Relaxed structures: In0.625Ga0.375As0.9375P0.0625/InAs0.25P0.75 on InP(001)

Each layer is strained to the substrate's lattice, and an alloy is one quasirandom cell.

A superlattice of the two layers (As28Ga9In39P20), relaxed in r2SCAN:
96
Lattice="8.3226 0 0 0 8.3226 0 0 0 35.7775" pbc="T T T"
Ga 4.205 4.174 0.703
In 8.292 4.21 0.724
Ga 4.226 8.297 0.732
In 8.26 8.264 0.743
As 2.188 4.165 2.105
As 2.182 8.318 2.104
As 6.143 4.249 2.216
P 6.137 8.23 2.189
In 6.206 2.03 3.645
Ga 6.186 6.294 3.602
In 2.115 2.08 3.669
In 2.116 6.243 3.677
As 4.282 6.254 5.138
As 8.191 6.254 5.059
As 8.315 2.075 5.196
As 4.168 2.076 5.258
In 4.207 4.204 6.746
In 8.268 4.207 6.721
In 8.277 8.281 6.734
In 4.199 8.286 6.759
As 2.083 4.27 8.262
As 2.083 8.215 8.264
As 6.233 0.002 8.384
As 6.233 4.16 8.385
In 2.118 2.075 9.728
Ga 6.212 2.08 9.745
Ga 2.118 6.248 9.714
Ga 6.222 6.243 9.727
As 0.006 6.25 11.003
As 8.218 2.068 11.116
As 4.175 6.249 11.156
As 4.274 2.07 11.27
Ga 4.203 4.198 12.58
In 8.294 4.198 12.594
Ga 4.238 8.28 12.627
In 8.243 8.278 12.633
As 2.179 0.001 13.979
As 2.187 4.163 13.981
As 6.143 4.275 14.087
P 6.134 8.211 14.098
In 6.191 2.049 15.504
Ga 6.185 6.284 15.519
In 2.125 2.079 15.554
In 2.105 6.247 15.551
As 8.303 2.088 17.042
As 4.259 6.244 17.034
As 8.2 6.244 16.958
As 4.176 2.087 17.143
In 8.287 4.187 18.608
In 4.219 8.291 18.638
In 8.255 8.306 18.583
In 4.188 4.2 18.66
P 2.067 4.194 20.084
P 6.248 4.175 20.147
As 2.065 8.298 20.102
P 6.249 8.314 20.152
In 2.114 2.129 21.588
In 6.206 2.085 21.605
In 6.246 6.242 21.638
In 2.071 6.201 21.656
As 0.003 2.087 23.126
P 4.155 2.089 23.119
P 4.163 6.236 23.11
P 8.317 6.235 23.121
In 4.163 4.172 24.604
In 8.32 4.208 24.643
In 0.003 8.274 24.632
In 4.156 8.314 24.593
P 2.086 4.187 26.094
P 6.235 4.186 26.09
P 2.087 8.295 26.094
P 6.235 8.296 26.09
In 2.072 2.079 27.525
In 6.25 2.086 27.519
In 2.078 6.241 27.614
In 6.246 6.233 27.608
As 4.164 2.091 29.073
As 8.32 2.091 29.109
P 4.164 6.227 29.071
P 8.321 6.229 29.11
In 4.154 4.207 30.607
In 4.197 8.273 30.559
In 8.287 8.281 30.622
In 0.012 4.2 30.668
P 2.117 4.175 32.139
P 6.212 4.18 32.097
As 2.115 8.312 32.119
P 6.209 8.299 32.097
In 6.158 2.08 33.54
In 2.183 2.112 33.646
In 6.196 6.238 33.598
In 2.137 6.214 33.667
As 8.292 2.074 35.025
P 8.306 6.241 35.007
P 4.217 2.076 35.218
P 4.192 6.238 35.199
